Relaxed point defects in CBe2 (Fm-3m)

Each is one defect in a periodic cell, named by the atoms that it adds and removes. Nearby atoms may have rearranged, and its site needn't be the most stable one. Unless it was free, the lattice is the bulk crystal's, which may come from another functional.

B in place of one C atom (BBe144C71, charge -1), relaxed in r2SCAN:
216
Lattice="-8.6421 -6.4816 6.4816 -8.6421 -6.4816 -6.4816 8.6421 -6.4816 6.4816" pbc="T T T"
C -6.461 -6.482 -4.3
Be -9.724 -7.564 -3.248
Be -7.56 -7.564 -3.248
Be -5.4 -7.558 -3.239
Be -5.4 -5.405 -3.239
C -10.803 -8.644 -2.156
C -6.481 -8.644 -2.156
C -8.642 -6.482 -2.161
C -4.317 -6.482 -2.156
Be -11.883 -9.721 -1.082
Be -9.724 -9.724 -1.08
Be -7.561 -9.723 -1.079
Be -5.401 -9.721 -1.082
Be -3.242 -9.721 -1.076
Be -9.722 -7.561 -1.082
Be -7.562 -7.561 -1.082
Be -5.401 -7.562 -1.079
Be -3.241 -7.56 -1.081
Be -5.401 -5.401 -1.079
Be -3.241 -5.403 -1.081
Be -3.242 -3.242 -1.076
C -10.804 -10.804 0
C -6.48 -10.804 0
C -2.18 -10.781 0
C -8.642 -8.644 0
C -4.325 -8.637 0
C 0 -8.642 0
C -6.483 -6.482 0
C -2.159 -6.482 0
C -4.325 -4.326 0
C 0 -4.321 0
C -2.181 -2.181 0
B 0 0 0
Be -14.052 -11.881 1.082
Be -11.888 -11.883 1.08
Be -9.723 -11.884 1.08
Be -7.561 -11.884 1.08
Be -5.396 -11.883 1.08
Be -3.232 -11.88 1.083
Be -1.076 -11.886 1.076
Be 1.076 -11.887 1.076
Be -11.883 -9.722 1.082
Be -9.724 -9.724 1.08
Be -7.561 -9.724 1.08
Be -5.401 -9.721 1.082
Be -3.242 -9.721 1.076
Be -1.082 -9.729 1.082
Be 1.083 -9.729 1.082
Be -9.722 -7.561 1.082
Be -7.563 -7.561 1.082
Be -5.401 -7.562 1.079
Be -3.241 -7.56 1.081
Be -1.079 -7.564 1.08
Be 1.079 -7.564 1.08
Be -5.401 -5.401 1.079
Be -3.241 -5.403 1.081
Be -1.08 -5.399 1.08
Be 1.08 -5.399 1.08
Be -3.242 -3.242 1.076
Be -1.082 -3.234 1.083
Be 1.082 -3.234 1.083
Be -1.076 -1.076 1.076
Be 1.076 -1.076 1.076
C -10.804 -12.963 2.159
C -6.48 -12.963 2.159
C -2.18 -12.963 2.181
C -12.96 -10.801 2.162
C -8.642 -10.809 2.154
C -4.324 -10.801 2.162
C 0 -10.781 2.181
C -10.804 -8.644 2.156
C -6.481 -8.644 2.156
C -2.161 -8.638 2.162
C 2.161 -8.638 2.162
C -8.642 -6.482 2.161
C -4.317 -6.482 2.156
C 0 -6.482 2.163
C -2.161 -4.325 2.163
C 2.161 -4.325 2.162
C 0 -2.181 2.182
Be -11.883 -14.045 3.242
Be -9.723 -14.043 3.239
Be -7.561 -14.043 3.239
Be -5.401 -14.045 3.242
Be -3.242 -14.039 3.242
Be -11.883 -11.881 3.242
Be -9.724 -11.884 3.24
Be -7.561 -11.884 3.24
Be -5.401 -11.881 3.242
Be -3.242 -11.887 3.242
Be -1.082 -11.88 3.234
Be 1.083 -11.881 3.234
Be -11.883 -9.721 3.242
Be -9.718 -9.724 3.24
Be -7.567 -9.724 3.24
Be -5.402 -9.722 3.242
Be -3.24 -9.723 3.24
Be -1.076 -9.721 3.242
Be 1.076 -9.721 3.242
Be 3.24 -9.723 3.24
Be -9.725 -7.564 3.248
Be -7.56 -7.564 3.248
Be -5.401 -7.558 3.239
Be -3.241 -7.564 3.24
Be -1.082 -7.561 3.242
Be 1.082 -7.561 3.242
Be 3.24 -7.563 3.24
Be -5.401 -5.406 3.239
Be -3.241 -5.4 3.24
Be -1.081 -5.402 3.242
Be 1.081 -5.402 3.242
Be 3.241 -5.399 3.24
Be -3.24 -3.24 3.24
Be -1.076 -3.242 3.242
Be 1.076 -3.242 3.242
Be 3.24 -3.24 3.24
C -10.803 -15.12 4.319
C -6.481 -15.12 4.319
C -8.642 -12.963 4.319
C -4.325 -12.963 4.326
C -10.803 -10.807 4.319
C -6.481 -10.807 4.319
C -2.161 -10.801 4.325
C 2.161 -10.8 4.325
C -8.643 -8.663 4.3
C -4.318 -8.644 4.32
C 0 -8.636 4.327
C 4.318 -8.643 4.32
C -6.462 -6.482 4.3
C -2.162 -6.482 4.322
C 2.162 -6.481 4.322
C -4.318 -4.32 4.32
C 0 -4.327 4.327
C 4.318 -4.32 4.32
Be -9.724 -16.211 5.399
Be -7.56 -16.211 5.399
Be -5.4 -16.203 5.405
Be -9.722 -14.046 5.402
Be -7.562 -14.046 5.402
Be -5.401 -14.042 5.401
Be -3.241 -14.044 5.403
Be -9.722 -11.881 5.402
Be -7.563 -11.881 5.402
Be -5.401 -11.884 5.401
Be -3.241 -11.882 5.403
Be -1.079 -11.883 5.399
Be 1.08 -11.883 5.399
Be -9.725 -9.715 5.4
Be -7.56 -9.715 5.399
Be -5.401 -9.724 5.405
Be -3.241 -9.724 5.399
Be -1.082 -9.721 5.402
Be 1.081 -9.721 5.402
Be 3.241 -9.723 5.4
Be -9.718 -7.558 5.405
Be -7.566 -7.558 5.405
Be -5.41 -7.564 5.399
Be -3.246 -7.562 5.402
Be -1.081 -7.561 5.402
Be 1.081 -7.561 5.402
Be 3.246 -7.561 5.402
Be 5.41 -7.564 5.399
Be -5.41 -5.399 5.399
Be -3.246 -5.402 5.402
Be -1.081 -5.402 5.402
Be 1.081 -5.402 5.402
Be 3.245 -5.402 5.402
Be 5.41 -5.399 5.399
C -6.462 -17.263 6.481
C -4.317 -15.119 6.481
C -6.483 -12.963 6.482
C -2.159 -12.963 6.482
C -4.317 -10.807 6.482
C 0 -10.8 6.482
C -6.462 -8.663 6.482
C -2.162 -8.641 6.481
C 2.162 -8.641 6.482
C -4.323 -6.482 6.482
C 0 -6.482 6.482
C 4.323 -6.481 6.482
Be -5.4 -16.202 7.557
Be -5.401 -14.042 7.562
Be -3.241 -14.044 7.56
Be -5.401 -11.884 7.562
Be -3.241 -11.883 7.561
Be -1.08 -11.883 7.564
Be 1.079 -11.884 7.564
Be -5.4 -9.724 7.558
Be -3.241 -9.723 7.563
Be -1.082 -9.721 7.561
Be 1.081 -9.721 7.561
Be 3.241 -9.723 7.564
Be -5.41 -7.564 7.564
Be -3.246 -7.562 7.561
Be -1.081 -7.561 7.561
Be 1.081 -7.561 7.561
Be 3.246 -7.561 7.562
Be 5.41 -7.564 7.564
C -4.326 -12.963 8.637
C -2.161 -10.801 8.638
C 2.161 -10.801 8.638
C -4.318 -8.643 8.643
C 0 -8.636 8.636
C 4.318 -8.643 8.644
Be -3.242 -14.039 9.721
Be -3.242 -11.887 9.721
Be -1.083 -11.881 9.729
Be 1.082 -11.881 9.729
Be -3.24 -9.723 9.723
Be -1.076 -9.721 9.721
Be 1.076 -9.721 9.721
Be 3.24 -9.723 9.723
C -2.181 -12.963 10.782
C 0 -10.782 10.781
Be -1.076 -11.887 11.887
Be 1.076 -11.887 11.887
